Relaxed structures from a DFT study of the reaction Si2H6(g) → SiH3* + SiH3* (dissociative adsorption) at the two atoms of one dimer (bare Si and bare Si) on otherwise H-covered Si(001)-2×1, with one P atom in the nearest like top site that isn't bonded to the site

They can include metastable forms and reference structures, such as a clean host or a free molecule. Learned potentials proposed many of the starting structures, and made any amorphous part.

A slab (H51PSi113), relaxed in r2SCAN+rVV10 with the first 64 atoms held:
165
Lattice="15.3748 0 0 0 15.3748 0 0 0 27.5" pbc="T T F"
H 1.922 0.789 6
H 5.766 0.789 6
H 9.609 0.789 6
H 13.453 0.789 6
H 1.922 3.055 6
H 5.766 3.055 6
H 9.609 3.055 6
H 13.453 3.055 6
H 1.922 4.633 6
H 5.766 4.633 6
H 9.609 4.633 6
H 13.453 4.633 6
H 1.922 6.899 6
H 5.766 6.899 6
H 9.609 6.899 6
H 13.453 6.899 6
H 1.922 8.476 6
H 5.766 8.476 6
H 9.609 8.476 6
H 13.453 8.476 6
H 1.922 10.742 6
H 5.766 10.742 6
H 9.609 10.742 6
H 13.453 10.742 6
H 1.922 12.32 6
H 5.766 12.32 6
H 9.609 12.32 6
H 13.453 12.32 6
H 1.922 14.586 6
H 5.766 14.586 6
H 9.609 14.586 6
H 13.453 14.586 6
Si 1.922 1.922 6.968
Si 5.766 1.922 6.968
Si 9.609 1.922 6.968
Si 13.453 1.922 6.968
Si 1.922 5.766 6.968
Si 5.766 5.766 6.968
Si 9.609 5.766 6.968
Si 13.453 5.766 6.968
Si 1.922 9.609 6.968
Si 5.766 9.609 6.968
Si 9.609 9.609 6.968
Si 13.453 9.609 6.968
Si 1.922 13.453 6.968
Si 5.766 13.453 6.968
Si 9.609 13.453 6.968
Si 13.453 13.453 6.968
Si 0 1.922 8.327
Si 3.844 1.922 8.327
Si 7.687 1.922 8.327
Si 11.531 1.922 8.327
Si 0 5.766 8.327
Si 3.844 5.766 8.327
Si 7.687 5.766 8.327
Si 11.531 5.766 8.327
Si 0 9.609 8.327
Si 3.844 9.609 8.327
Si 7.687 9.609 8.327
Si 11.531 9.609 8.327
Si 0 13.453 8.327
Si 3.844 13.453 8.327
Si 7.687 13.453 8.327
Si 11.531 13.453 8.327
Si 3.883 0.003 9.691
Si 7.653 -0.001 9.683
Si 11.567 -0.001 9.681
Si 15.341 0.002 9.685
Si 3.871 3.844 9.681
Si 7.649 3.842 9.675
Si 11.575 3.841 9.67
Si 15.339 3.845 9.687
Si 3.881 7.685 9.692
Si 7.656 7.689 9.683
Si 11.572 7.69 9.68
Si 15.34 7.686 9.688
Si 3.875 11.53 9.688
Si 7.65 11.532 9.684
Si 11.557 11.531 9.687
Si 15.334 11.53 9.687
Si 9.616 3.831 10.919
Si 9.614 7.702 10.944
Si 9.61 15.36 10.947
Si 1.923 0.004 10.959
Si 1.92 3.846 10.961
Si 1.923 7.688 10.962
Si 1.918 11.531 10.959
Si 9.598 11.532 10.962
Si 5.777 0.008 11.142
Si 13.451 0.006 11.128
Si 5.76 3.843 11.118
Si 13.449 3.85 11.13
Si 5.778 7.681 11.139
Si 13.452 7.683 11.135
Si 5.766 11.529 11.134
Si 13.443 11.525 11.133
Si 9.62 1.917 12.235
Si 9.663 5.758 12.211
Si 1.924 1.925 12.278
Si 1.921 5.767 12.28
Si 1.916 9.611 12.279
Si 9.634 9.609 12.284
Si 1.918 13.456 12.272
Si 9.609 13.453 12.278
Si 5.781 1.945 12.546
Si 13.444 1.933 12.53
Si 5.778 5.749 12.54
Si 13.424 5.76 12.545
Si 5.765 9.602 12.542
Si 13.425 9.603 12.539
Si 5.769 13.453 12.537
Si 13.446 13.457 12.523
Si 7.848 2.004 13.749
Si 7.867 5.644 13.701
Si 0.106 1.927 13.769
Si 3.738 1.929 13.775
Si 11.399 1.931 13.756
Si 0.096 5.764 13.764
Si 3.737 5.763 13.779
Si 11.384 5.839 13.79
Si 11.407 9.529 13.808
Si 0.091 9.61 13.76
Si 3.727 9.615 13.782
Si 7.802 9.609 13.784
Si 0.102 13.459 13.761
Si 3.73 13.458 13.766
Si 7.801 13.473 13.778
Si 11.422 13.451 13.77
Si 8.727 7.619 14.683
Si 10.693 3.869 14.913
Si 0.714 0.003 14.985
Si 3.123 0.004 14.988
Si 10.811 0.008 14.981
Si 8.405 0.051 14.984
Si 0.71 3.849 14.991
Si 3.118 3.845 14.998
P 8.345 3.849 15.049
Si 0.689 7.689 14.982
Si 3.095 7.688 14.981
Si 0.696 11.534 14.978
Si 3.102 11.544 14.987
Si 8.446 11.541 14.995
Si 10.852 11.508 14.975
Si 11.017 7.675 15.268
H 5.965 6.314 16.235
H 11.126 3.843 16.341
H 0.181 0 16.379
H 11.35 0.023 16.374
H 7.867 0.053 16.377
H 0.174 3.847 16.385
H 3.655 3.848 16.393
H 8.066 7.512 16.395
H 0.169 7.688 16.381
H 3.603 7.683 16.388
H 0.165 11.537 16.374
H 7.913 11.535 16.391
H 11.363 11.535 16.379
H 3.614 11.564 16.389
H 3.656 15.372 16.383
H 5.565 9.93 16.461
Si 6.774 7.139 17.161
Si 5.849 9.208 17.723
H 7.271 6.329 18.298
H 4.604 9.025 18.506
H 6.845 9.96 18.526

A slab (H51PSi113), relaxed in r2SCAN+rVV10 with the first 64 atoms held:
165
Lattice="15.3748 0 0 0 15.3748 0 0 0 27.5" pbc="T T F"
H 1.922 0.789 6
H 5.766 0.789 6
H 9.609 0.789 6
H 13.453 0.789 6
H 1.922 3.055 6
H 5.766 3.055 6
H 9.609 3.055 6
H 13.453 3.055 6
H 1.922 4.633 6
H 5.766 4.633 6
H 9.609 4.633 6
H 13.453 4.633 6
H 1.922 6.899 6
H 5.766 6.899 6
H 9.609 6.899 6
H 13.453 6.899 6
H 1.922 8.476 6
H 5.766 8.476 6
H 9.609 8.476 6
H 13.453 8.476 6
H 1.922 10.742 6
H 5.766 10.742 6
H 9.609 10.742 6
H 13.453 10.742 6
H 1.922 12.32 6
H 5.766 12.32 6
H 9.609 12.32 6
H 13.453 12.32 6
H 1.922 14.586 6
H 5.766 14.586 6
H 9.609 14.586 6
H 13.453 14.586 6
Si 1.922 1.922 6.968
Si 5.766 1.922 6.968
Si 9.609 1.922 6.968
Si 13.453 1.922 6.968
Si 1.922 5.766 6.968
Si 5.766 5.766 6.968
Si 9.609 5.766 6.968
Si 13.453 5.766 6.968
Si 1.922 9.609 6.968
Si 5.766 9.609 6.968
Si 9.609 9.609 6.968
Si 13.453 9.609 6.968
Si 1.922 13.453 6.968
Si 5.766 13.453 6.968
Si 9.609 13.453 6.968
Si 13.453 13.453 6.968
Si 0 1.922 8.327
Si 3.844 1.922 8.327
Si 7.687 1.922 8.327
Si 11.531 1.922 8.327
Si 0 5.766 8.327
Si 3.844 5.766 8.327
Si 7.687 5.766 8.327
Si 11.531 5.766 8.327
Si 0 9.609 8.327
Si 3.844 9.609 8.327
Si 7.687 9.609 8.327
Si 11.531 9.609 8.327
Si 0 13.453 8.327
Si 3.844 13.453 8.327
Si 7.687 13.453 8.327
Si 11.531 13.453 8.327
Si 3.881 0.002 9.688
Si 7.652 -0.001 9.681
Si 15.338 0.001 9.689
Si 3.878 3.845 9.682
Si 7.656 3.844 9.68
Si 11.576 3.843 9.673
Si 15.345 3.844 9.687
Si 3.88 7.684 9.69
Si 7.647 7.687 9.681
Si 11.56 7.688 9.684
Si 15.341 7.685 9.688
Si 3.878 11.53 9.687
Si 7.65 11.533 9.681
Si 11.562 11.533 9.684
Si 15.34 11.531 9.686
Si 11.566 15.373 9.683
Si 9.624 3.841 10.932
Si 9.602 7.699 10.949
Si 9.604 11.544 10.95
Si 9.608 15.363 10.947
Si 1.925 3.842 10.96
Si 1.921 7.683 10.962
Si 1.92 11.528 10.959
Si 1.923 15.373 10.958
Si 5.773 0.007 11.134
Si 13.446 0.004 11.138
Si 13.453 3.843 11.128
Si 5.766 3.85 11.121
Si 5.77 7.681 11.139
Si 13.446 7.68 11.13
Si 5.768 11.525 11.133
Si 13.448 11.533 11.129
Si 9.613 1.919 12.235
Si 9.586 5.766 12.242
Si 1.926 1.919 12.274
Si 1.927 5.761 12.281
Si 1.917 9.606 12.278
Si 9.557 9.623 12.26
Si 1.919 13.45 12.275
Si 9.599 13.456 12.279
Si 5.781 1.942 12.531
Si 13.441 1.933 12.542
Si 5.796 5.752 12.545
Si 13.448 5.759 12.541
Si 5.78 9.602 12.539
Si 13.447 9.603 12.527
Si 5.765 13.455 12.525
Si 13.443 13.452 12.538
Si 7.835 2.011 13.742
Si 11.393 9.643 13.734
Si 0.111 1.918 13.767
Si 3.745 1.92 13.765
Si 11.386 1.927 13.764
Si 11.39 5.74 13.764
Si 0.112 5.753 13.782
Si 3.752 5.76 13.765
Si 7.845 5.76 13.78
Si 7.796 9.518 13.805
Si 0.103 9.604 13.777
Si 3.738 9.606 13.763
Si 3.733 13.45 13.766
Si 0.106 13.45 13.77
Si 7.787 13.469 13.774
Si 11.407 13.456 13.779
Si 10.466 7.699 14.665
Si 10.608 3.837 14.932
Si 3.131 -0.001 14.985
Si 10.788 0.009 14.99
Si 8.381 0.053 14.976
Si 0.745 3.828 14.99
Si 3.146 3.84 14.985
P 8.284 3.859 15.042
Si 0.74 7.681 14.982
Si 3.145 7.682 14.983
Si 0.719 11.529 14.989
Si 3.128 11.526 14.986
Si 8.357 11.508 14.977
Si 10.764 11.533 14.986
Si 0.722 15.372 14.987
Si 8.186 7.634 15.243
H 13.255 8.881 16.234
H 13.534 5.253 16.27
H 0.188 0.001 16.382
H 11.328 0.027 16.382
H 7.845 0.057 16.369
H 0.236 3.805 16.393
H 3.674 3.838 16.381
H 11.072 3.849 16.35
H 0.23 7.681 16.388
H 3.664 7.686 16.383
H 11.119 7.765 16.405
H 0.183 11.53 16.385
H 3.659 11.529 16.381
H 7.85 11.533 16.382
H 11.319 11.494 16.373
H 3.664 15.372 16.379
Si 12.448 8.037 17.144
Si 13.325 5.919 17.578
H 14.61 6.034 18.308
H 12.03 8.813 18.337
H 12.345 5.154 18.386

A slab (H51PSi113), relaxed in r2SCAN+rVV10 with the first 64 atoms held:
165
Lattice="15.3748 0 0 0 15.3748 0 0 0 27.5" pbc="T T F"
H 1.922 0.789 6
H 5.766 0.789 6
H 9.609 0.789 6
H 13.453 0.789 6
H 1.922 3.055 6
H 5.766 3.055 6
H 9.609 3.055 6
H 13.453 3.055 6
H 1.922 4.633 6
H 5.766 4.633 6
H 9.609 4.633 6
H 13.453 4.633 6
H 1.922 6.899 6
H 5.766 6.899 6
H 9.609 6.899 6
H 13.453 6.899 6
H 1.922 8.476 6
H 5.766 8.476 6
H 9.609 8.476 6
H 13.453 8.476 6
H 1.922 10.742 6
H 5.766 10.742 6
H 9.609 10.742 6
H 13.453 10.742 6
H 1.922 12.32 6
H 5.766 12.32 6
H 9.609 12.32 6
H 13.453 12.32 6
H 1.922 14.586 6
H 5.766 14.586 6
H 9.609 14.586 6
H 13.453 14.586 6
Si 1.922 1.922 6.968
Si 5.766 1.922 6.968
Si 9.609 1.922 6.968
Si 13.453 1.922 6.968
Si 1.922 5.766 6.968
Si 5.766 5.766 6.968
Si 9.609 5.766 6.968
Si 13.453 5.766 6.968
Si 1.922 9.609 6.968
Si 5.766 9.609 6.968
Si 9.609 9.609 6.968
Si 13.453 9.609 6.968
Si 1.922 13.453 6.968
Si 5.766 13.453 6.968
Si 9.609 13.453 6.968
Si 13.453 13.453 6.968
Si 0 1.922 8.327
Si 3.844 1.922 8.327
Si 7.687 1.922 8.327
Si 11.531 1.922 8.327
Si 0 5.766 8.327
Si 3.844 5.766 8.327
Si 7.687 5.766 8.327
Si 11.531 5.766 8.327
Si 0 9.609 8.327
Si 3.844 9.609 8.327
Si 7.687 9.609 8.327
Si 11.531 9.609 8.327
Si 0 13.453 8.327
Si 3.844 13.453 8.327
Si 7.687 13.453 8.327
Si 11.531 13.453 8.327
Si 3.882 0.003 9.691
Si 7.653 -0.001 9.682
Si 15.343 0.001 9.686
Si 3.866 3.843 9.68
Si 7.644 3.841 9.671
Si 11.572 3.844 9.675
Si 15.338 3.845 9.688
Si 3.882 7.683 9.693
Si 7.661 7.688 9.687
Si 11.572 7.689 9.687
Si 15.34 7.685 9.69
Si 3.872 11.532 9.684
Si 7.649 11.534 9.677
Si 11.564 11.532 9.684
Si 15.337 11.53 9.687
Si 11.57 15.373 9.681
Si 9.605 3.835 10.918
Si 9.601 11.545 10.945
Si 9.611 15.361 10.944
Si 1.924 0.002 10.961
Si 1.917 3.844 10.962
Si 1.923 7.685 10.964
Si 9.617 7.702 10.96
Si 1.918 11.53 10.96
Si 5.776 0.008 11.14
Si 13.454 0.004 11.13
Si 5.756 3.836 11.111
Si 13.449 3.851 11.135
Si 5.781 7.675 11.139
Si 13.452 7.683 11.144
Si 5.764 11.537 11.12
Si 13.449 11.526 11.137
Si 9.618 1.918 12.227
Si 9.638 5.755 12.236
Si 1.923 1.923 12.279
Si 1.918 5.763 12.283
Si 1.919 9.609 12.277
Si 9.631 9.631 12.272
Si 1.922 13.453 12.275
Si 9.61 13.455 12.274
Si 5.779 1.942 12.543
Si 13.449 1.931 12.533
Si 5.77 5.733 12.535
Si 5.758 9.613 12.518
Si 13.446 9.605 12.549
Si 5.769 13.454 12.533
Si 13.453 13.455 12.53
Si 13.437 5.761 12.56
Si 11.397 1.924 13.746
Si 7.848 1.994 13.743
Si 7.829 5.61 13.743
Si 0.108 1.925 13.773
Si 3.738 1.926 13.775
Si 0.107 5.766 13.786
Si 3.737 5.754 13.773
Si 11.383 5.793 13.792
Si 0.112 9.606 13.779
Si 3.736 9.613 13.765
Si 7.783 9.648 13.76
Si 11.412 9.582 13.796
Si 0.11 13.452 13.771
Si 3.735 13.454 13.768
Si 7.801 13.475 13.773
Si 11.422 13.456 13.769
Si 8.689 7.638 14.539
Si 10.686 3.838 14.931
Si 0.719 0.001 14.989
Si 3.129 0.001 14.989
Si 8.402 0.048 14.98
Si 10.808 0.009 14.979
Si 0.715 3.842 15.002
Si 3.123 3.84 15.001
Si 0.744 7.686 14.995
Si 3.148 7.686 14.981
Si 0.72 11.531 14.993
Si 3.129 11.533 14.989
Si 10.839 11.531 14.994
Si 8.433 11.553 15.004
P 8.342 3.815 15.073
Si 10.895 7.687 15.113
H 0.187 -0.001 16.384
H 11.351 0.028 16.369
H 7.862 0.053 16.371
H 0.179 3.836 16.395
H 3.664 3.842 16.392
H 11.134 3.793 16.352
H 0.257 7.689 16.403
H 3.685 7.69 16.374
H 0.188 11.534 16.388
H 3.669 11.531 16.381
H 7.881 11.534 16.39
H 11.36 11.548 16.393
H 3.663 15.373 16.383
H 13.268 6.019 16.551
H 13.267 8.341 17.239
Si 13.004 6.948 17.685
H 10.006 5.774 17.766
Si 10.834 6.722 18.552
H 10.152 8.041 18.594
H 14.001 6.625 18.747
H 10.92 6.202 19.945
